Relaxed point defects in Ca2MgO3 (P-3m1)

Each is one defect in a periodic cell, named by the atoms that it adds and removes. Nearby atoms may have rearranged, and its site needn't be the most stable one. Unless it was free, the lattice is the bulk crystal's, which may come from another functional.

Sr in place of one Ca atom (Ca17Mg9O27Sr, charge +2), loosely relaxed in r2SCAN:
54
Lattice="-9.7709 0 0 -4.8854 -8.4618 0 -4.8854 2.8206 7.999" pbc="T T T"
Mg -9.77 -5.685 0.034
O -13.871 -7.583 1.082
O -5.679 -7.582 1.08
O -4.885 -4.554 1.122
O -9.771 -2.032 1.133
O -6.547 -1.801 1.141
O -3.222 -1.803 1.143
O -9.771 -7.549 1.176
O -11.449 -4.757 1.178
O -8.09 -4.756 1.181
Ca -8.17 -6.548 2.646
Ca -9.77 -3.788 2.603
Ca -12.988 -3.685 2.587
Ca -6.549 -3.681 2.588
Ca -11.336 -0.949 2.586
Ca -8.204 -0.948 2.585
Ca -4.886 -0.95 2.577
Ca -11.368 -6.545 2.651
Sr -14.655 -6.295 2.857
O -6.543 -0.01 3.941
O -3.227 -0.012 3.941
O -9.768 -5.689 3.992
O -14.653 -2.847 4.013
O -11.379 -2.782 3.97
O -8.16 -2.781 3.967
O -9.771 0.047 4.009
O -12.888 -5.551 4.115
O -6.65 -5.555 4.113
Ca -13.006 -1.91 5.411
Ca -6.53 -1.911 5.41
Ca -9.768 -1.8 5.354
Ca -11.434 0.926 5.406
Ca -8.104 0.927 5.407
Ca -4.883 0.856 5.351
Ca -11.336 -4.66 5.479
Ca -8.198 -4.657 5.479
Ca -14.657 -4.635 5.486
O -9.769 -3.555 6.744
O -14.654 -1.011 6.814
O -11.423 -0.905 6.826
O -8.115 -0.905 6.823
O -13.038 1.832 6.824
O -6.503 1.828 6.824
O -9.771 1.855 6.789
O -16.334 -3.833 6.947
O -12.974 -3.839 6.948
Mg -11.295 -2.672 7.923
Mg -8.243 -2.667 7.922
Mg -14.657 2.358 7.855
Mg -11.265 2.687 7.891
Mg -8.275 2.685 7.89
Mg -16.289 -0.091 7.988
Mg -13.023 -0.09 7.986
Mg -9.768 -0.002 7.975

Sr in place of one Ca atom (Ca47Mg24O72Sr), relaxed in r2SCAN:
144
Lattice="4.8854 8.4618 -7.999 4.8854 8.4618 7.999 9.7709 -5.6412 -7.999" pbc="T T T"
Ca 13.02 1.863 -13.416
Sr 14.659 4.702 -13.43
O 11.405 2.823 -12.001
O 12.981 5.669 -11.948
Ca 11.402 0.94 -10.581
Ca 9.773 3.761 -10.577
Ca 13.021 3.757 -10.559
Ca 8.141 6.58 -10.58
Ca 11.389 6.589 -10.566
Ca 14.657 6.591 -10.559
O 11.411 -0.937 -9.175
O 9.772 1.877 -9.159
O 13.027 1.879 -9.153
O 8.145 4.696 -9.161
O 14.658 4.702 -9.157
O 6.51 7.511 -9.174
O 9.761 7.529 -9.151
O 16.287 7.525 -9.153
O 11.395 4.7 -9.148
O 13.028 7.528 -9.149
Mg 9.771 0.009 -8.003
Mg 8.142 2.82 -7.997
Mg 11.4 2.82 -7.992
Mg 6.518 5.638 -8.001
Mg 9.768 5.638 -7.994
Mg 13.028 5.642 -7.993
Mg 8.148 8.459 -8
Mg 11.401 8.467 -7.994
Mg 14.659 8.463 -7.992
O 9.772 -1.811 -6.882
O 6.573 9.366 -6.879
O 8.138 0.948 -6.836
O 11.405 0.947 -6.834
O 6.515 3.761 -6.836
O 9.772 3.757 -6.835
O 13.03 3.763 -6.834
O 4.886 6.586 -6.836
O 8.146 6.57 -6.835
O 11.4 6.582 -6.835
O 14.657 6.579 -6.834
O 9.782 9.405 -6.834
O 13.031 9.404 -6.835
O 16.283 9.394 -6.834
Ca 8.133 -0.924 -5.416
Ca 11.41 -0.924 -5.416
Ca 6.513 1.884 -5.418
Ca 9.774 1.882 -5.419
Ca 13.032 1.885 -5.419
Ca 4.887 4.701 -5.419
Ca 8.147 4.694 -5.418
Ca 11.4 4.702 -5.419
Ca 14.658 4.701 -5.416
Ca 6.525 7.503 -5.415
Ca 9.774 7.52 -5.422
Ca 13.028 7.522 -5.42
Ca 16.284 7.516 -5.419
Ca 8.163 10.343 -5.416
Ca 11.407 10.343 -5.418
Ca 14.657 10.34 -5.419
O 6.511 0.009 -4
O 9.772 -0.003 -4.002
O 4.887 2.822 -4.001
O 8.146 2.817 -3.998
O 11.401 2.822 -4
O 3.254 5.634 -4.003
O 6.521 5.632 -4
O 9.769 5.642 -4.003
O 13.028 5.642 -4.001
O 8.142 8.463 -4.002
O 11.399 8.464 -4.003
O 14.657 8.461 -4
O 9.782 11.282 -4.001
O 13.033 11.282 -3.999
O 4.887 8.405 -3.948
O 6.565 11.311 -3.948
Ca 4.887 0.944 -2.58
Ca 8.144 0.94 -2.578
Ca 11.402 0.94 -2.581
Ca 3.261 3.763 -2.589
Ca 6.517 3.759 -2.58
Ca 9.771 3.762 -2.582
Ca 13.028 3.762 -2.58
Ca 4.887 6.568 -2.568
Ca 8.141 6.581 -2.579
Ca 11.393 6.585 -2.59
Ca 14.656 6.583 -2.582
Ca 6.524 9.397 -2.56
Ca 9.772 9.404 -2.58
Ca 13.028 9.402 -2.582
Ca 8.156 12.229 -2.568
Ca 11.403 12.222 -2.58
O 3.264 1.89 -1.175
O 6.52 1.882 -1.161
O 9.776 1.883 -1.16
O 13.032 1.87 -1.176
O 4.888 4.694 -1.157
O 8.142 4.702 -1.164
O 11.392 4.711 -1.177
O 14.656 4.704 -1.155
O 6.519 7.519 -1.153
O 9.77 7.523 -1.164
O 13.017 7.525 -1.177
O 8.149 10.341 -1.153
O 11.4 10.343 -1.163
O 9.78 13.166 -1.157
Mg 1.648 2.836 -0.025
Mg 4.89 2.82 -0.002
Mg 8.143 2.823 0.002
Mg 11.394 2.818 -0.003
Mg 3.258 5.643 -0.001
Mg 6.517 5.64 0.002
Mg 9.769 5.641 -0.003
Mg 13.011 5.655 -0.025
Mg 4.887 8.46 0.004
Mg 8.146 8.46 0.004
Mg 11.4 8.465 -0.003
Mg 6.517 11.283 0.004
Mg 9.775 11.281 0.002
Mg 8.142 14.102 -0.001
Mg 9.774 16.899 -0.023
O 12.969 3.725 1.119
O 3.253 3.759 1.163
O 6.514 3.761 1.163
O 9.763 3.762 1.164
O 4.887 6.58 1.164
O 8.146 6.581 1.164
O 11.403 6.581 1.163
O 6.516 9.402 1.165
O 9.774 9.4 1.165
O 8.146 12.223 1.164
Ca 4.887 4.701 2.581
Ca 8.139 4.701 2.581
Ca 11.382 4.703 2.583
Ca 6.516 7.521 2.58
Ca 9.77 7.523 2.583
Ca 8.145 10.341 2.58
O 3.261 5.648 3.996
O 6.514 5.64 3.997
O 9.762 5.641 4
O 4.888 8.463 4
O 8.142 8.463 4
O 6.515 11.281 3.999
Ca 4.886 6.578 5.41
Ca 6.515 9.403 5.419
